Relaxed structures: Fm-3m Pd(100) on Fd-3m ZnAl2S4(100)

13 cells of Pd(100) on 2 of ZnAl2S4(100), with [05-1] along [001]; the film is strained by +0.5% and +0.5% in the plane and −0.6% along its normal. The learned potential PET-MAD placed the film on the substrate, for up to three pairs of terminations. DFT then relaxed up to 6 Å on each side of the interface, with the rest of the substrate held and the rest of the film rigid, and the same atoms of each slab alone.

The interface (Al32Pd78S64Zn16), relaxed in r2SCAN+rVV10:
190
Lattice="7.0583 7.0583 0 -7.0583 7.0583 0 0 0 44.8" pbc="T T F"
S -0.55 1.681 6.751
S -0.55 8.74 6.751
S -2.924 5.443 7.191
S 4.134 5.443 7.191
Al -1.651 7.12 7.628
Al 5.408 7.12 7.628
Zn -0.068 2.797 8.606
Zn -0.068 9.855 8.606
S -5.082 7.123 9.445
S 1.976 7.123 9.445
Al -3.469 5.366 9.45
Al 3.59 5.366 9.45
S 1.865 3.522 9.694
S 1.865 10.581 9.694
S -1.948 3.474 9.84
S -1.948 10.532 9.84
S -1.846 7.156 9.879
S 5.212 7.156 9.879
Al -3.617 8.799 10.041
Al 3.441 8.799 10.041
Zn -6.781 7.113 10.982
Zn 0.277 7.113 10.982
S -3.559 5.2 12.056
S 3.499 5.2 12.056
Al -1.79 3.596 12.218
Al 1.733 3.616 12.214
Al -1.79 10.655 12.218
Al 1.733 10.674 12.214
S 0.013 1.943 12.319
S -0.004 5.215 12.302
S -3.574 9.024 12.297
S 0.013 9.001 12.319
S 3.484 9.024 12.297
S -0.005 12.274 12.302
Zn -3.529 7.058 13.474
Zn 3.529 7.058 13.474
S -1.635 3.529 14.63
S 1.635 3.529 14.63
S -1.635 10.587 14.63
S 1.635 10.587 14.63
Al 0 1.765 14.722
Al 0 5.294 14.722
Al 0 8.823 14.722
Al 0 12.352 14.722
S -5.423 7.058 14.813
S -1.635 7.058 14.813
S 1.635 7.058 14.813
S 5.423 7.058 14.813
Zn -3.529 3.529 15.969
Zn 3.529 3.529 15.969
S 0 1.635 17.125
S 0 5.423 17.125
S 0 8.693 17.125
S 0 12.482 17.125
Al -5.294 7.058 17.217
Al -1.765 7.058 17.217
Al 1.765 7.058 17.217
Al 5.294 7.058 17.217
S -3.529 5.423 17.309
S 3.529 5.423 17.309
S -3.529 8.693 17.309
S 3.529 8.693 17.309
Zn 0 3.529 18.465
Zn 0 10.587 18.465
S -5.164 7.058 19.621
S -1.894 7.058 19.621
S 1.894 7.058 19.621
S 5.164 7.058 19.621
Al -3.529 5.294 19.713
Al 3.529 5.294 19.713
Al -3.529 8.823 19.713
Al 3.529 8.823 19.713
S -1.894 3.529 19.804
S 1.894 3.529 19.804
S -1.894 10.587 19.804
S 1.894 10.587 19.804
Zn 0 0 20.96
Zn 0 7.058 20.96
S 3.509 5.143 22.091
S -3.519 5.196 22.136
S -3.51 8.924 22.126
S 3.526 9.007 22.098
Al 1.759 3.485 22.189
S 0.016 8.985 22.22
Al -1.782 10.604 22.195
Al 1.782 10.633 22.227
S -0.023 1.866 22.332
Al -1.754 3.578 22.271
S 0.044 5.183 22.319
S 0 12.247 22.319
Zn 3.491 7.078 23.297
Zn -3.362 7.053 23.542
Al 0.009 8.755 24.508
S 1.623 3.434 24.556
S -1.668 10.602 24.578
Al -0.211 1.806 24.719
S -1.706 3.613 24.666
Al 0.015 5.271 24.741
S 1.549 10.555 24.689
Al -0.095 12.379 24.71
S 5.245 7.076 24.794
S -5.364 6.975 24.883
S 1.769 7.138 24.86
S -1.489 7.069 24.95
Zn 3.449 3.575 25.893
Zn 3.015 10.467 26.573
Al 3.395 7.528 26.676
Al -4.588 6.281 26.953
S -0.492 1.639 27.083
S 0.798 4.945 27.083
S -0.289 12.429 27.16
S -2.483 9.156 27.335
Pd 4.595 9.298 28.167
Pd -3.024 4.99 28.291
Pd 2.351 6.076 28.338
Pd 5.048 6.586 28.339
Pd 1.9 8.791 28.27
Pd 2.985 3.43 28.417
Pd -6.343 7.217 28.41
Pd 1.383 11.469 28.378
Pd 0.33 3.136 28.472
Pd -0.738 8.321 28.504
Pd -1.403 10.948 28.499
Pd -0.544 5.768 28.593
Pd -3.585 7.686 28.602
Pd 3.488 7.734 30.3
Pd 2.97 10.426 30.297
Pd -0.903 1.284 30.373
Pd -1.47 3.958 30.401
Pd 4.004 5.075 30.434
Pd -4.688 6.094 30.4
Pd 0.811 7.258 30.42
Pd -5.25 8.848 30.415
Pd 0.304 9.928 30.436
Pd -0.338 12.631 30.427
Pd 1.317 4.537 30.453
Pd -1.98 6.667 30.517
Pd -2.473 9.424 30.49
Pd 5.094 6.703 32.345
Pd -6.315 7.215 32.347
Pd 4.55 9.386 32.339
Pd 0.199 2.871 32.355
Pd 2.922 3.427 32.366
Pd -3.066 5.023 32.363
Pd -0.329 5.592 32.369
Pd 2.395 6.152 32.374
Pd -3.615 7.771 32.375
Pd -0.85 8.32 32.378
Pd 1.891 8.853 32.356
Pd -1.398 11.045 32.381
Pd 1.318 11.553 32.358
Pd -0.871 1.251 34.288
Pd -1.414 3.966 34.288
Pd 1.301 4.509 34.288
Pd 4.016 5.052 34.288
Pd -4.671 6.138 34.288
Pd -1.957 6.681 34.288
Pd 0.758 7.223 34.288
Pd 3.473 7.766 34.288
Pd -5.214 8.852 34.288
Pd -2.5 9.395 34.288
Pd 0.215 9.938 34.288
Pd 2.93 10.481 34.288
Pd -0.328 12.653 34.288
Pd 0.215 2.879 36.205
Pd 2.929 3.422 36.205
Pd -3.043 5.051 36.205
Pd -0.328 5.594 36.205
Pd 2.386 6.137 36.205
Pd 5.101 6.68 36.205
Pd -6.301 7.223 36.205
Pd -3.586 7.766 36.205
Pd -0.871 8.309 36.205
Pd 1.843 8.851 36.205
Pd 4.558 9.395 36.205
Pd -1.414 11.023 36.205
Pd 1.3 11.566 36.205
Pd -0.872 1.251 38.11
Pd -1.414 3.966 38.11
Pd 1.3 4.509 38.11
Pd 4.015 5.052 38.11
Pd -4.672 6.137 38.11
Pd -1.957 6.68 38.11
Pd 0.757 7.223 38.11
Pd 3.472 7.766 38.11
Pd -5.215 8.852 38.11
Pd -2.5 9.395 38.11
Pd 0.214 9.938 38.11
Pd 2.929 10.481 38.11
Pd -0.329 12.653 38.11

The strained slab of Fm-3m Pd(100) alone (Pd78), relaxed in r2SCAN+rVV10:
78
Lattice="7.0583 7.0583 0 -7.0583 7.0583 0 0 0 23.04" pbc="T T F"
Pd 0.228 2.884 6.74
Pd 2.943 3.426 6.74
Pd -3.03 5.058 6.741
Pd -0.313 5.599 6.741
Pd 2.4 6.141 6.741
Pd 5.115 6.686 6.74
Pd -6.288 7.227 6.74
Pd -3.574 7.77 6.739
Pd -0.859 8.314 6.742
Pd 1.855 8.857 6.741
Pd 4.57 9.401 6.741
Pd -1.4 11.029 6.742
Pd 1.314 11.572 6.742
Pd -0.859 1.255 8.646
Pd -1.401 3.969 8.646
Pd 1.314 4.511 8.647
Pd 4.029 5.056 8.645
Pd -4.659 6.14 8.647
Pd -1.943 6.683 8.647
Pd 0.771 7.226 8.647
Pd 3.485 7.77 8.646
Pd -5.202 8.854 8.646
Pd -2.49 9.397 8.646
Pd 0.227 9.941 8.648
Pd 2.942 10.484 8.646
Pd -0.315 12.657 8.647
Pd 0.227 2.882 10.563
Pd 2.941 3.424 10.563
Pd -3.03 5.054 10.563
Pd -0.315 5.596 10.563
Pd 2.4 6.139 10.563
Pd 5.113 6.683 10.564
Pd -6.289 7.226 10.563
Pd -3.575 7.769 10.563
Pd -0.86 8.312 10.563
Pd 1.855 8.854 10.564
Pd 4.57 9.398 10.563
Pd -1.403 11.027 10.562
Pd 1.312 11.569 10.564
Pd -0.859 1.252 12.479
Pd -1.402 3.967 12.479
Pd 1.312 4.51 12.479
Pd 4.027 5.053 12.479
Pd -4.66 6.139 12.479
Pd -1.945 6.682 12.479
Pd 0.77 7.225 12.479
Pd 3.484 7.768 12.479
Pd -5.203 8.854 12.479
Pd -2.488 9.397 12.479
Pd 0.227 9.94 12.479
Pd 2.941 10.482 12.479
Pd -0.316 12.654 12.479
Pd 0.226 2.88 14.396
Pd 2.941 3.423 14.396
Pd -3.031 5.052 14.396
Pd -0.317 5.595 14.396
Pd 2.398 6.138 14.396
Pd 5.113 6.681 14.396
Pd -6.289 7.224 14.396
Pd -3.574 7.767 14.396
Pd -0.86 8.31 14.396
Pd 1.855 8.853 14.396
Pd 4.57 9.396 14.396
Pd -1.403 11.025 14.396
Pd 1.312 11.568 14.396
Pd -0.86 1.252 16.3
Pd -1.403 3.967 16.3
Pd 1.312 4.51 16.3
Pd 4.026 5.053 16.3
Pd -4.661 6.139 16.3
Pd -1.946 6.682 16.3
Pd 0.769 7.225 16.3
Pd 3.484 7.768 16.3
Pd -5.204 8.854 16.3
Pd -2.489 9.396 16.3
Pd 0.226 9.939 16.3
Pd 2.941 10.482 16.3
Pd -0.317 12.654 16.3
